Relaxed structures: P-3m1 Pr2O2Se(01-11) on Fd-3m Si(100)

2 cells of Pr2O2Se(01-11) on 4 of Si(100), with [2-1-10] along [011]; the film is strained by −2.7% and −4.7% in the plane and +2.9% along its normal. The learned potential PET-MAD placed the film on the substrate, for up to three pairs of terminations. DFT then relaxed up to 6 Å on each side of the interface, with the rest of the substrate held and the rest of the film rigid, and the same atoms of each slab alone.

The interface (8 H, 24 O, 24 Pr, 12 Se and 68 Si atoms), relaxed in r2SCAN+rVV10:
136
Lattice="3.8403 0 0 0 15.3612 0 0 0 56" pbc="T T F"
H 1.923 1.659 6.59
H 1.923 5.5 6.59
H 1.923 9.34 6.59
H 1.923 13.18 6.59
H 1.915 3.691 7.74
H 1.915 7.531 7.74
H 1.915 11.371 7.74
H 1.915 15.211 7.74
Si 1.92 2.223 7.964
Si 1.92 6.063 7.964
Si 1.92 9.904 7.964
Si 1.92 13.744 7.964
Si 3.839 1.895 9.255
Si 3.839 5.736 9.255
Si 3.839 9.576 9.255
Si 3.839 13.416 9.255
Si 0 3.818 10.612
Si 0 7.658 10.612
Si 0 11.498 10.612
Si 0 15.339 10.612
Si 1.92 0.002 11.968
Si 1.92 3.842 11.968
Si 1.92 7.683 11.968
Si 1.92 11.523 11.968
Si 1.92 1.92 13.322
Si 1.92 5.76 13.322
Si 1.92 9.601 13.322
Si 1.92 13.441 13.322
Si 0 1.92 14.68
Si 0 5.76 14.68
Si 0 9.601 14.68
Si 0 13.441 14.68
Si 0 0 16.038
Si 0 3.84 16.038
Si 0 7.681 16.038
Si 0 11.521 16.038
Si 1.92 0 17.395
Si 1.92 3.84 17.395
Si 1.92 7.681 17.395
Si 1.92 11.521 17.395
Si 1.92 1.92 18.753
Si 1.92 5.76 18.753
Si 1.92 9.601 18.753
Si 1.92 13.441 18.753
Si 0 1.92 20.111
Si 0 5.76 20.111
Si 0 9.601 20.111
Si 0 13.441 20.111
Si 0 0 21.469
Si 0 3.84 21.469
Si 0 7.681 21.469
Si 0 11.521 21.469
Si 1.92 0 22.826
Si 1.92 3.84 22.826
Si 1.92 7.681 22.826
Si 1.92 11.521 22.826
Si 1.92 1.92 24.184
Si 1.92 5.76 24.184
Si 1.92 9.601 24.184
Si 1.92 13.441 24.184
Si 0 1.963 25.546
Si 0 9.641 25.546
Si 0.013 5.711 25.555
Si 3.827 13.392 25.555
Si 0.063 7.676 26.808
Si 3.778 15.358 26.807
Si 0.111 3.834 27.025
Si 3.73 11.513 27.023
Si 1.849 0.057 28.157
Si 1.992 7.738 28.158
Si 2.059 3.779 28.481
Si 1.782 11.46 28.48
Si 2.595 5.898 29.463
Si 1.245 13.578 29.463
Si 2.046 1.769 29.706
Si 1.795 9.45 29.707
O 2.766 6.308 31.113
O 1.074 13.988 31.113
Pr 0.882 5.33 32.253
Pr 2.958 13.011 32.253
Pr 0.95 0.921 32.378
Pr 2.89 8.602 32.378
Se 2.836 3.193 32.54
Se 1.004 10.873 32.54
O 0.973 7.462 33.211
O 2.867 15.142 33.211
O 0.942 5.005 34.608
O 2.899 12.686 34.607
Se 0.953 1.64 35.534
Pr 2.865 3.917 35.47
Se 2.888 9.321 35.534
Pr 0.975 11.597 35.469
Pr 0.96 7.08 35.692
Pr 2.881 14.76 35.692
O 2.876 6.017 36.573
O 0.965 13.698 36.573
O 2.878 3.436 37.825
O 0.958 11.116 37.825
Pr 0.959 2.354 38.672
Pr 2.879 10.034 38.672
Se 2.88 0.103 38.804
Se 0.96 7.783 38.804
Pr 2.883 5.531 38.94
Pr 0.963 13.211 38.94
O 0.963 4.449 39.787
O 2.883 12.13 39.787
O 0.958 1.936 41.047
O 2.878 9.616 41.047
Pr 2.879 0.854 41.894
Pr 0.959 8.534 41.894
Se 2.88 6.284 42.025
Se 0.96 13.964 42.025
Pr 0.963 4.031 42.161
Pr 2.883 11.711 42.161
O 2.883 2.949 43.009
O 0.963 10.63 43.009
O 2.878 0.436 44.268
O 0.958 8.116 44.268
Pr 2.878 7.024 45.106
Pr 0.958 14.705 45.106
Se 0.958 4.75 45.255
Se 2.878 12.431 45.255
Pr 2.88 2.492 45.427
Pr 0.96 10.172 45.427
O 0.962 1.428 46.29
O 2.882 9.109 46.29
O 2.879 6.523 47.418
O 0.959 14.203 47.418
Pr 0.957 5.467 48.263
Pr 2.877 13.148 48.263
Pr 0.959 0.909 48.686
Pr 2.879 8.589 48.686
Se 2.878 3.257 48.81
Se 0.958 10.938 48.81
O 0.961 7.481 49.323
O 2.881 15.162 49.323

The strained slab of P-3m1 Pr2O2Se(01-11) alone (24 O, 24 Pr and 12 Se atoms), relaxed in r2SCAN+rVV10:
60
Lattice="3.8403 0 0 0 15.3612 0 0 0 32" pbc="T T F"
O 2.881 6.563 7.123
O 0.961 14.244 7.123
Se 2.881 3.113 7.728
Se 0.961 10.793 7.728
Pr 0.961 5.471 7.805
Pr 2.881 13.151 7.805
Pr 0.961 0.885 8.215
Pr 2.881 8.566 8.215
O 0.961 7.512 9.048
O 2.881 15.192 9.048
O 0.961 4.92 10.159
O 2.881 12.6 10.159
Pr 2.881 3.848 10.999
Pr 0.961 11.529 10.999
Se 0.961 1.587 11.199
Se 2.881 9.268 11.199
Pr 0.961 6.991 11.344
Pr 2.881 14.672 11.344
O 2.882 5.911 12.159
O 0.962 13.591 12.159
O 2.879 3.384 13.414
O 0.959 11.064 13.414
Pr 0.96 2.302 14.261
Pr 2.88 9.982 14.261
Se 2.881 0.051 14.393
Se 0.961 7.731 14.393
Pr 2.884 5.479 14.529
Pr 0.964 13.159 14.529
O 0.964 4.397 15.376
O 2.884 12.078 15.376
O 0.959 1.884 16.635
O 2.879 9.564 16.635
Pr 2.88 0.802 17.482
Pr 0.96 8.482 17.482
Se 2.881 6.231 17.614
Se 0.961 13.912 17.614
Pr 0.964 3.979 17.75
Pr 2.884 11.659 17.75
O 2.884 2.897 18.597
O 0.964 10.578 18.597
O 2.879 0.384 19.857
O 0.959 8.064 19.857
Pr 2.879 6.972 20.695
Pr 0.959 14.653 20.695
Se 0.959 4.699 20.844
Se 2.879 12.379 20.844
Pr 2.881 2.44 21.015
Pr 0.961 10.12 21.015
O 0.963 1.376 21.878
O 2.883 9.057 21.878
O 2.88 6.471 23.007
O 0.96 14.151 23.007
Pr 0.958 5.415 23.852
Pr 2.878 13.096 23.852
Pr 0.96 0.857 24.275
Pr 2.88 8.537 24.275
Se 2.879 3.205 24.399
Se 0.959 10.886 24.399
O 0.962 7.429 24.911
O 2.882 15.11 24.911
